Relaxed structures from a DFT study of EtSH adsorbed on hydroxylated α-Al2O3(0001), with 15.3 bridging OH per nm²

They can include metastable forms and reference structures, such as a clean host or a free molecule. Learned potentials proposed many of the starting structures, and made any amorphous part.

A slab (Al49C2H27O84S), relaxed in r2SCAN+rVV10 with the first 35 atoms held:
163
Lattice="12.5758 0 0 -6.2879 10.891 0 0 0 28" pbc="T T F"
Al 0.001 0 5
Al 8.085 1.556 5
Al 3.594 3.112 5
Al -0.897 4.668 5
Al 7.187 6.224 5
Al 2.696 7.78 5
Al -1.796 9.335 5
O 11.002 0.59 5.137
O 1.299 1.069 5.137
O 3.871 1.453 5.137
O 6.511 2.146 5.137
O 9.383 2.625 5.137
O -0.621 3.009 5.137
O 2.019 3.702 5.137
O 4.892 4.181 5.137
O 7.464 4.565 5.137
O -2.472 5.258 5.137
O 0.401 5.737 5.137
O 2.972 6.121 5.137
O 5.612 6.814 5.137
O -4.091 7.293 5.137
O -1.519 7.677 5.137
O 1.121 8.369 5.137
O 3.994 8.848 5.137
O 6.565 9.233 5.137
O -3.37 9.925 5.137
O -0.498 10.404 5.137
O 2.074 10.789 5.137
Al 5.391 1.038 6.002
Al 0.899 2.594 6.002
Al 8.984 4.149 6.002
Al 4.492 5.705 6.002
Al 0.001 7.261 6.002
Al -4.49 8.817 6.002
Al 3.594 10.373 6.002
Al 2.697 0.518 6.28
Al 10.779 2.076 6.281
Al 6.289 3.63 6.28
Al 1.797 5.187 6.281
Al -2.693 6.743 6.282
Al 5.389 8.299 6.281
Al 0.899 9.854 6.281
O 4.278 0.062 7.281
O 6.792 0.558 7.278
O 9.596 0.935 7.28
O -0.216 1.622 7.28
O 2.299 2.113 7.275
O 5.108 2.488 7.278
O 7.867 3.182 7.281
O 10.381 3.673 7.277
O 0.617 4.044 7.278
O 3.379 4.73 7.281
O 5.89 5.228 7.281
O 8.697 5.603 7.28
O -1.112 6.288 7.281
O 1.402 6.78 7.278
O 4.206 7.156 7.282
O 6.967 7.848 7.283
O -3.092 8.338 7.277
O -0.281 8.71 7.278
O 2.479 9.401 7.279
O 4.991 9.896 7.28
O -4.776 10.268 7.279
Al -0.001 0.003 8.149
Al 3.597 3.105 8.146
Al 7.186 6.226 8.15
Al 8.086 1.56 8.156
Al -0.897 4.666 8.154
Al 2.693 7.781 8.153
Al -1.791 9.329 8.152
Al 5.397 1.028 8.613
Al 0.896 2.594 8.608
Al 8.979 4.157 8.614
Al 4.491 5.702 8.608
Al 0.002 7.257 8.614
Al -4.495 8.822 8.61
Al 3.589 10.379 8.61
O 8.366 0.113 9.471
O 11.181 0.493 9.472
O 1.121 0.963 9.459
O 3.872 1.664 9.459
O 6.701 2.031 9.46
O 9.19 2.528 9.463
O -0.62 3.243 9.456
O 2.208 3.575 9.466
O 4.706 4.071 9.472
O 7.454 4.8 9.473
O -2.288 5.154 9.466
O 0.221 5.628 9.47
O 2.975 6.321 9.47
O 5.787 6.71 9.474
O 8.298 7.192 9.462
O -1.518 7.896 9.464
O 1.311 8.24 9.469
O 3.799 8.745 9.466
O 6.557 9.471 9.466
O -3.184 9.807 9.466
O -0.675 10.29 9.467
Al 2.703 0.498 10.387
Al 10.78 2.114 10.391
Al 6.295 3.623 10.375
Al 1.802 5.159 10.392
Al -2.692 6.743 10.391
Al 5.379 8.33 10.38
Al 0.915 9.84 10.403
Al -0.006 0.052 10.716
Al 8.08 1.563 10.732
Al 3.57 3.087 10.714
Al -0.912 4.7 10.732
Al 7.169 6.274 10.715
Al 2.684 7.741 10.725
Al -1.803 9.346 10.723
O 6.953 0.433 11.598
H 4.839 0.581 11.637
O 9.629 1.229 11.632
O -0.405 1.571 11.607
O 2.449 1.968 11.607
H 0.335 2.2 11.641
O 5.127 2.662 11.553
O 7.652 3.11 11.614
O -2.064 3.593 11.58
H 8.417 3.711 11.646
O 0.626 4.193 11.565
O 3.166 4.591 11.646
O 5.99 5.172 11.624
O 8.689 5.783 11.574
O -1.32 6.219 11.63
O 1.568 6.621 11.616
O 4.236 7.462 11.629
O 6.758 7.809 11.601
O -2.942 8.226 11.604
H 7.509 8.425 11.637
O -0.267 8.869 11.577
O 2.261 9.255 11.631
O 5.071 9.871 11.596
O -4.776 10.423 11.567
O -2.209 10.866 11.624
H 4.001 5.074 11.659
H -0.579 6.848 11.658
H 3.104 9.722 11.669
H 10.043 0.377 11.806
H 4.671 6.654 11.914
H 2.829 1.693 12.444
H -1.816 3.243 12.438
H -2.567 7.952 12.444
H 5.346 9.492 12.437
H 7.238 0.256 12.505
H 5.33 2.801 12.477
H 0.787 4.436 12.477
H 6.373 4.875 12.455
H 8.865 6.025 12.482
H 1.946 6.378 12.464
H -0.096 9.144 12.479
H -4.616 10.673 12.477
H 8.799 1.472 13.613
H 11.228 0.687 13.932
H 3.164 9.77 13.909
S 8.296 0.839 14.695
C 10.992 0.109 14.829
C 3.296 10.436 14.763
H 5.431 10.184 14.909
H 11.115 0.758 15.697
H 3.059 9.863 15.661

A slab (Al49C2H27O84S), relaxed in r2SCAN+rVV10 with the first 35 atoms held:
163
Lattice="12.5758 0 0 -6.2879 10.891 0 0 0 28" pbc="T T F"
Al 0.001 0 5
Al 8.085 1.556 5
Al 3.594 3.112 5
Al -0.897 4.668 5
Al 7.187 6.224 5
Al 2.696 7.78 5
Al -1.796 9.335 5
O 11.002 0.59 5.137
O 1.299 1.069 5.137
O 3.871 1.453 5.137
O 6.511 2.146 5.137
O 9.383 2.625 5.137
O -0.621 3.009 5.137
O 2.019 3.702 5.137
O 4.892 4.181 5.137
O 7.464 4.565 5.137
O -2.472 5.258 5.137
O 0.401 5.737 5.137
O 2.972 6.121 5.137
O 5.612 6.814 5.137
O -4.091 7.293 5.137
O -1.519 7.677 5.137
O 1.121 8.369 5.137
O 3.994 8.848 5.137
O 6.565 9.233 5.137
O -3.37 9.925 5.137
O -0.498 10.404 5.137
O 2.074 10.789 5.137
Al 5.391 1.038 6.002
Al 0.899 2.594 6.002
Al 8.984 4.149 6.002
Al 4.492 5.705 6.002
Al 0.001 7.261 6.002
Al -4.49 8.817 6.002
Al 3.594 10.373 6.002
Al 2.696 0.519 6.281
Al 10.78 2.075 6.281
Al 6.289 3.631 6.281
Al 1.797 5.187 6.281
Al -2.694 6.742 6.281
Al 5.391 8.299 6.281
Al 0.899 9.854 6.28
O 4.275 0.066 7.281
O 6.789 0.558 7.277
O 9.598 0.932 7.279
O -0.216 1.621 7.281
O 2.297 2.116 7.279
O 5.106 2.489 7.278
O 7.869 3.177 7.28
O 10.383 3.671 7.278
O 0.615 4.045 7.279
O 3.376 4.733 7.28
O 5.89 5.228 7.278
O 8.7 5.601 7.279
O -1.114 6.289 7.28
O 1.4 6.782 7.278
O 4.208 7.156 7.279
O 6.97 7.844 7.282
O -3.092 8.338 7.279
O -0.284 8.712 7.279
O 2.479 9.401 7.279
O 4.993 9.895 7.278
O -4.775 10.268 7.279
Al 2.697 7.779 8.148
Al 8.086 1.554 8.151
Al 3.595 3.111 8.15
Al -0.898 4.666 8.151
Al 7.189 6.221 8.153
Al -1.796 9.334 8.152
Al -6.286 10.89 8.152
Al 5.388 1.037 8.611
Al 0.896 2.594 8.612
Al 8.981 4.149 8.612
Al 4.49 5.705 8.61
Al -0.004 7.263 8.611
Al -4.493 8.817 8.613
Al 3.591 10.375 8.611
O 8.36 0.12 9.463
O 11.187 0.477 9.47
O 1.113 0.965 9.467
O 3.868 1.676 9.463
O 6.695 2.033 9.464
O 9.199 2.519 9.464
O -0.621 3.233 9.465
O 2.203 3.59 9.472
O 4.704 4.074 9.462
O 7.461 4.788 9.46
O -2.287 5.145 9.467
O 0.213 5.633 9.465
O 2.972 6.344 9.466
O 5.793 6.701 9.472
O 8.297 7.187 9.468
O -1.522 7.9 9.464
O 1.304 8.258 9.466
O 3.808 8.745 9.464
O 6.564 9.455 9.466
O -3.187 9.813 9.469
O -0.685 10.299 9.465
Al 2.697 0.519 10.388
Al 10.781 2.073 10.389
Al 6.29 3.625 10.387
Al 1.793 5.187 10.382
Al -2.693 6.741 10.388
Al 5.392 8.296 10.387
Al 0.898 9.854 10.389
Al 12.555 0.021 10.723
Al 8.064 1.577 10.721
Al 3.579 3.128 10.72
Al -0.921 4.687 10.722
Al 7.167 6.237 10.726
Al 2.671 7.803 10.714
Al -1.819 9.356 10.723
O 6.934 0.445 11.603
O 9.604 1.097 11.567
O -0.422 1.542 11.629
O 2.453 2.005 11.618
O 5.115 2.66 11.572
O 7.662 3.097 11.62
O -2.043 3.555 11.61
H 8.41 3.716 11.65
O 0.624 4.215 11.571
O 3.184 4.667 11.623
O 6.034 5.108 11.593
H 3.938 5.285 11.599
O 8.709 5.763 11.565
O -1.32 6.209 11.628
O 1.545 6.669 11.604
H -0.569 6.826 11.649
O 4.206 7.335 11.581
O 6.764 7.759 11.633
O -2.945 8.223 11.609
O -0.278 8.878 11.568
O 2.271 9.319 11.629
O 5.149 9.775 11.618
O -4.767 10.439 11.571
O -2.219 10.879 11.627
H 4.822 0.604 11.651
H 0.331 2.156 11.654
H 7.521 8.369 11.655
H 3.016 9.943 11.653
H 7.305 0.179 12.447
H 2.86 1.71 12.436
H -1.653 3.27 12.44
H 6.347 4.792 12.446
H 1.933 6.39 12.436
H -2.557 7.939 12.44
H 5.568 9.489 12.433
H 9.767 1.355 12.474
H 5.291 2.919 12.481
H 0.772 4.484 12.477
H 8.88 5.993 12.477
H 4.315 7.698 12.461
H -0.11 9.134 12.474
H -4.601 10.703 12.475
H 3.834 4.487 13.603
H 5.624 6.386 13.696
H 3.248 7.038 14.29
S 4.664 4.399 14.671
C 5.186 6.149 14.667
C 4.063 7.109 15.014
H 4.425 8.142 15.01
H 5.983 6.2 15.411
H 3.646 6.896 15.998

A slab (Al49C2H27O84S), relaxed in r2SCAN+rVV10 with the first 35 atoms held:
163
Lattice="12.5758 0 0 -6.2879 10.891 0 0 0 28" pbc="T T F"
Al 0.001 0 5
Al 8.085 1.556 5
Al 3.594 3.112 5
Al -0.897 4.668 5
Al 7.187 6.224 5
Al 2.696 7.78 5
Al -1.796 9.335 5
O 11.002 0.59 5.137
O 1.299 1.069 5.137
O 3.871 1.453 5.137
O 6.511 2.146 5.137
O 9.383 2.625 5.137
O -0.621 3.009 5.137
O 2.019 3.702 5.137
O 4.892 4.181 5.137
O 7.464 4.565 5.137
O -2.472 5.258 5.137
O 0.401 5.737 5.137
O 2.972 6.121 5.137
O 5.612 6.814 5.137
O -4.091 7.293 5.137
O -1.519 7.677 5.137
O 1.121 8.369 5.137
O 3.994 8.848 5.137
O 6.565 9.233 5.137
O -3.37 9.925 5.137
O -0.498 10.404 5.137
O 2.074 10.789 5.137
Al 5.391 1.038 6.002
Al 0.899 2.594 6.002
Al 8.984 4.149 6.002
Al 4.492 5.705 6.002
Al 0.001 7.261 6.002
Al -4.49 8.817 6.002
Al 3.594 10.373 6.002
Al 2.694 0.521 6.282
Al 10.781 2.075 6.282
Al 6.289 3.63 6.281
Al 1.798 5.187 6.283
Al -2.694 6.742 6.281
Al 5.39 8.299 6.282
Al 0.9 9.854 6.282
O 4.274 0.067 7.28
O 6.79 0.558 7.277
O 9.6 0.932 7.278
O -0.216 1.624 7.279
O 2.298 2.117 7.277
O 5.108 2.489 7.279
O 7.87 3.175 7.281
O 10.382 3.672 7.278
O 0.615 4.048 7.279
O 3.378 4.733 7.282
O 5.891 5.225 7.277
O 8.698 5.601 7.28
O -1.116 6.291 7.284
O 1.398 6.783 7.28
O 4.208 7.155 7.279
O 6.97 7.844 7.28
O -3.093 8.338 7.281
O -0.286 8.711 7.281
O 2.48 9.399 7.28
O 4.995 9.893 7.279
O -4.776 10.267 7.281
Al 7.184 6.222 8.146
Al -1.798 9.338 8.146
Al 0.001 0.004 8.157
Al 8.09 1.55 8.15
Al 3.595 3.111 8.155
Al -0.896 4.667 8.153
Al 2.697 7.778 8.153
Al 5.389 1.041 8.609
Al 0.897 2.598 8.614
Al 8.982 4.143 8.61
Al 4.486 5.703 8.613
Al -0.003 7.264 8.613
Al -4.495 8.821 8.608
Al 3.6 10.369 8.614
O 8.367 0.117 9.462
O 11.196 0.473 9.463
O 1.112 0.966 9.46
O 3.872 1.685 9.458
O 6.7 2.026 9.466
O 9.204 2.516 9.466
O -0.622 3.239 9.464
O 2.204 3.597 9.468
O 4.708 4.075 9.469
O 7.459 4.777 9.461
O -2.292 5.147 9.466
O 0.208 5.638 9.471
O 2.97 6.344 9.467
O 5.793 6.694 9.469
O 8.292 7.187 9.47
O -1.53 7.907 9.473
O 1.303 8.257 9.469
O 3.81 8.738 9.467
O 6.569 9.441 9.473
O -3.19 9.82 9.474
O -0.677 10.299 9.458
Al 2.698 0.554 10.392
Al 10.796 2.066 10.384
Al 6.289 3.608 10.389
Al 1.794 5.189 10.393
Al -2.704 6.742 10.371
Al 5.393 8.292 10.403
Al 0.908 9.851 10.386
Al 8.076 1.568 10.721
Al 3.576 3.144 10.734
Al -0.928 4.699 10.728
Al 7.146 6.198 10.71
Al 2.678 7.798 10.725
Al -1.803 9.378 10.707
Al -6.281 10.889 10.734
O 4.087 0.003 11.609
O 6.947 0.438 11.608
H 4.831 0.626 11.643
O 9.617 1.095 11.566
O -0.408 1.538 11.613
O 2.43 2.031 11.584
H 0.356 2.141 11.633
O 5.116 2.64 11.563
O 7.669 3.086 11.627
O -2.042 3.556 11.614
H 8.427 3.694 11.644
O 0.611 4.23 11.574
O 3.169 4.664 11.632
O 6.031 5.081 11.608
O 8.707 5.778 11.553
O -1.348 6.238 11.623
O 1.545 6.675 11.61
H -0.592 6.85 11.649
O 4.217 7.325 11.583
O 6.757 7.705 11.643
H 7.594 8.183 11.627
O -3.002 8.289 11.62
O -0.286 8.877 11.572
O 2.275 9.32 11.626
O 5.156 9.772 11.596
H 3.028 9.935 11.643
O -4.735 10.55 11.628
H 3.915 5.287 11.659
H -4.301 9.711 11.812
H 7.338 0.155 12.437
H 2.684 1.674 12.438
H -1.638 3.265 12.435
H 6.408 4.809 12.448
H 1.928 6.397 12.445
H 9.784 1.342 12.476
H 5.284 2.869 12.477
H 0.791 4.47 12.482
H 8.898 5.944 12.475
H 4.377 7.609 12.484
H -2.624 7.995 12.454
H -0.122 9.149 12.474
H 5.406 9.586 12.511
H 0.346 0.672 13.748
H 7.15 8.926 13.752
H -3.577 10.816 14.018
C 0.684 0.238 14.69
S 6.401 9.394 14.765
C 2.184 0.385 14.856
H 2.451 1.447 14.88
H 0.145 0.723 15.507
H -3.757 10.819 15.783

A slab (Al49C2H27O84S), relaxed in r2SCAN+rVV10 with the first 35 atoms held:
163
Lattice="12.5758 0 0 -6.2879 10.891 0 0 0 28" pbc="T T F"
Al 0.001 0 5
Al 8.085 1.556 5
Al 3.594 3.112 5
Al -0.897 4.668 5
Al 7.187 6.224 5
Al 2.696 7.78 5
Al -1.796 9.335 5
O 11.002 0.59 5.137
O 1.299 1.069 5.137
O 3.871 1.453 5.137
O 6.511 2.146 5.137
O 9.383 2.625 5.137
O -0.621 3.009 5.137
O 2.019 3.702 5.137
O 4.892 4.181 5.137
O 7.464 4.565 5.137
O -2.472 5.258 5.137
O 0.401 5.737 5.137
O 2.972 6.121 5.137
O 5.612 6.814 5.137
O -4.091 7.293 5.137
O -1.519 7.677 5.137
O 1.121 8.369 5.137
O 3.994 8.848 5.137
O 6.565 9.233 5.137
O -3.37 9.925 5.137
O -0.498 10.404 5.137
O 2.074 10.789 5.137
Al 5.391 1.038 6.002
Al 0.899 2.594 6.002
Al 8.984 4.149 6.002
Al 4.492 5.705 6.002
Al 0.001 7.261 6.002
Al -4.49 8.817 6.002
Al 3.594 10.373 6.002
Al 2.696 0.519 6.281
Al 10.781 2.074 6.28
Al 6.288 3.632 6.281
Al 1.798 5.186 6.281
Al -2.694 6.742 6.281
Al 5.391 8.298 6.282
Al 0.898 9.855 6.28
O 4.276 0.066 7.278
O 6.788 0.561 7.28
O 9.597 0.932 7.28
O -0.213 1.618 7.281
O 2.3 2.115 7.279
O 5.106 2.49 7.278
O 7.869 3.178 7.28
O 10.384 3.668 7.274
O 0.617 4.043 7.279
O 3.374 4.737 7.283
O 5.888 5.229 7.277
O 8.701 5.6 7.278
O -1.112 6.286 7.279
O 1.399 6.784 7.28
O 4.204 7.158 7.281
O 6.972 7.844 7.281
O -3.09 8.336 7.278
O -0.285 8.712 7.281
O 2.476 9.404 7.282
O 4.992 9.894 7.277
O -4.772 10.266 7.278
Al -0.896 4.663 8.146
Al 8.084 1.559 8.151
Al 3.596 3.115 8.155
Al 7.187 6.221 8.155
Al 2.693 7.783 8.151
Al -1.797 9.337 8.152
Al -6.283 10.885 8.15
Al 5.39 1.043 8.609
Al 0.905 2.586 8.612
Al 8.979 4.15 8.608
Al 4.486 5.713 8.615
Al 0 7.258 8.608
Al -4.49 8.811 8.612
Al 3.59 10.378 8.611
O 8.354 0.135 9.466
O 11.19 0.473 9.468
O 1.122 0.958 9.468
O 3.876 1.668 9.465
O 6.691 2.047 9.472
O 9.206 2.518 9.458
O -0.618 3.219 9.462
O 2.207 3.581 9.475
O 4.7 4.081 9.46
O 7.463 4.798 9.456
O -2.284 5.131 9.463
O 0.214 5.626 9.466
O 2.96 6.355 9.476
O 5.795 6.71 9.466
O 8.304 7.184 9.47
O -1.517 7.878 9.468
O 1.297 8.268 9.471
O 3.807 8.748 9.462
O 6.567 9.454 9.462
O -3.18 9.796 9.467
O -0.693 10.301 9.465
Al 2.714 0.503 10.383
Al 10.785 2.056 10.389
Al 6.29 3.665 10.396
Al 1.795 5.18 10.381
Al -2.69 6.715 10.391
Al 5.393 8.299 10.391
Al 0.888 9.886 10.381
Al -0.007 0.014 10.722
Al 8.077 1.606 10.719
Al 3.601 3.118 10.73
Al -0.92 4.643 10.712
Al 7.172 6.254 10.733
Al 2.676 7.829 10.717
Al -1.807 9.299 10.727
O 6.87 0.533 11.6
O 9.598 1.088 11.567
O -0.41 1.534 11.628
O 2.485 1.983 11.618
H 0.336 2.158 11.637
O 5.135 2.788 11.638
O 7.68 3.126 11.605
O 10.532 3.526 11.604
H 8.419 3.755 11.64
O 0.631 4.229 11.575
O 3.183 4.68 11.597
O 6.017 5.15 11.576
H 3.952 5.279 11.609
O 8.711 5.75 11.563
O -1.329 6.149 11.64
O 1.482 6.735 11.613
O 4.197 7.34 11.575
O 6.765 7.775 11.629
O -2.925 8.18 11.615
O -0.256 9.018 11.625
O 2.266 9.363 11.601
O 5.145 9.784 11.605
H 3.017 9.979 11.638
O -4.755 10.426 11.566
O -2.231 10.818 11.634
H 4.905 0.384 11.687
H -0.495 6.634 11.654
H 7.51 8.4 11.652
H 5.561 1.953 11.855
H 0.176 8.206 11.904
H 7.143 0.148 12.438
H 2.909 1.687 12.429
H -1.667 3.265 12.448
H 6.243 4.79 12.437
H 5.519 9.503 12.443
H 9.755 1.343 12.476
H 0.76 4.483 12.497
H 8.877 5.981 12.476
H 1.778 6.463 12.487
H 4.368 7.577 12.485
H -2.544 7.932 12.461
H -4.581 10.679 12.473
H 2.731 4.658 13.512
H 1.257 2.53 13.827
H 3.796 2.408 14.149
S 1.959 4.685 14.634
C 1.761 2.871 14.733
H 2.94 1.069 14.94
C 3.084 2.154 14.939
H 1.086 2.705 15.574
H 3.54 2.439 15.887

A slab (Al49H21O84), relaxed in r2SCAN+rVV10 with the first 35 atoms held:
154
Lattice="12.5758 0 0 -6.2879 10.891 0 0 0 24" pbc="T T F"
Al 0.001 0 5
Al 8.085 1.556 5
Al 3.594 3.112 5
Al -0.897 4.668 5
Al 7.187 6.224 5
Al 2.696 7.78 5
Al -1.796 9.335 5
O 11.002 0.59 5.137
O 1.299 1.069 5.137
O 3.871 1.453 5.137
O 6.511 2.146 5.137
O 9.383 2.625 5.137
O -0.621 3.009 5.137
O 2.019 3.702 5.137
O 4.892 4.181 5.137
O 7.464 4.565 5.137
O -2.472 5.258 5.137
O 0.401 5.737 5.137
O 2.972 6.121 5.137
O 5.612 6.814 5.137
O -4.091 7.293 5.137
O -1.519 7.677 5.137
O 1.121 8.369 5.137
O 3.994 8.848 5.137
O 6.565 9.233 5.137
O -3.37 9.925 5.137
O -0.498 10.404 5.137
O 2.074 10.789 5.137
Al 5.391 1.038 6.002
Al 0.899 2.594 6.002
Al 8.984 4.149 6.002
Al 4.492 5.705 6.002
Al 0.001 7.261 6.002
Al -4.49 8.817 6.002
Al 3.594 10.373 6.002
Al 2.696 0.518 6.28
Al 10.779 2.076 6.282
Al 6.29 3.63 6.28
Al 1.797 5.187 6.281
Al -2.693 6.742 6.281
Al 5.389 8.299 6.281
Al 0.9 9.854 6.281
O 4.278 0.062 7.281
O 6.791 0.559 7.279
O 9.597 0.934 7.28
O -0.216 1.622 7.28
O 2.299 2.113 7.274
O 5.108 2.488 7.279
O 7.866 3.181 7.283
O 10.38 3.673 7.277
O 0.617 4.044 7.278
O 3.379 4.73 7.28
O 5.889 5.228 7.28
O 8.697 5.602 7.279
O -1.112 6.288 7.28
O 1.402 6.78 7.278
O 4.206 7.156 7.281
O 6.967 7.848 7.282
O -3.092 8.338 7.276
O -0.28 8.71 7.278
O 2.479 9.401 7.279
O 4.991 9.896 7.279
O -4.776 10.267 7.279
Al 3.595 3.106 8.145
Al 7.186 6.226 8.148
Al -1.792 9.329 8.15
Al -0.001 0.003 8.15
Al 8.087 1.558 8.16
Al -0.897 4.665 8.155
Al 2.694 7.781 8.153
Al 5.396 1.029 8.611
Al 0.893 2.594 8.608
Al 8.979 4.155 8.615
Al 4.491 5.703 8.608
Al 0.002 7.255 8.612
Al -4.495 8.823 8.609
Al 3.591 10.38 8.611
O 8.365 0.113 9.469
O 11.183 0.491 9.471
O 1.121 0.963 9.458
O 3.872 1.664 9.459
O 6.699 2.025 9.468
O 9.189 2.526 9.464
O -0.622 3.242 9.456
O 2.207 3.576 9.465
O 4.705 4.071 9.47
O 7.453 4.801 9.47
O -2.289 5.154 9.464
O 0.22 5.629 9.47
O 2.975 6.321 9.469
O 5.787 6.711 9.472
O 8.299 7.193 9.459
O -1.517 7.897 9.461
O 1.312 8.24 9.468
O 3.798 8.745 9.466
O 6.557 9.47 9.465
O -3.182 9.807 9.465
O -0.674 10.293 9.469
Al 2.701 0.498 10.385
Al 10.778 2.108 10.397
Al 6.294 3.624 10.371
Al 1.801 5.16 10.39
Al -2.692 6.742 10.387
Al 5.38 8.331 10.38
Al 0.918 9.84 10.389
Al -0.008 0.051 10.718
Al 8.085 1.57 10.743
Al 3.568 3.087 10.712
Al -0.913 4.697 10.733
Al 7.168 6.274 10.711
Al 2.685 7.744 10.727
Al -1.804 9.348 10.72
O 6.967 0.429 11.623
H 4.832 0.587 11.643
O 9.625 1.236 11.634
O -0.405 1.569 11.605
O 2.448 1.968 11.605
H 0.333 2.199 11.64
O 5.124 2.657 11.553
O 7.644 3.12 11.608
O -2.066 3.595 11.576
H 8.412 3.716 11.647
O 0.628 4.194 11.563
O 3.167 4.591 11.645
O 5.987 5.174 11.622
O 8.688 5.784 11.572
O -1.319 6.219 11.628
O 1.569 6.623 11.616
H -0.576 6.845 11.65
O 4.238 7.459 11.626
O 6.759 7.807 11.6
O -2.939 8.226 11.604
H 7.51 8.424 11.635
O -0.265 8.867 11.566
O 2.261 9.261 11.635
O 5.075 9.866 11.599
O -4.774 10.422 11.564
O -2.21 10.866 11.626
H 4.001 5.076 11.654
H 3.106 9.724 11.683
H 10.045 0.406 11.875
H 4.673 6.651 11.91
H 2.83 1.692 12.441
H -1.846 3.232 12.436
H 6.378 4.874 12.448
H -2.557 7.943 12.438
H 5.351 9.48 12.436
H 7.371 0.166 12.454
H 5.323 2.828 12.472
H 0.788 4.433 12.476
H 8.859 6.038 12.478
H 1.951 6.376 12.461
H -0.094 9.124 12.472
H -4.614 10.672 12.473
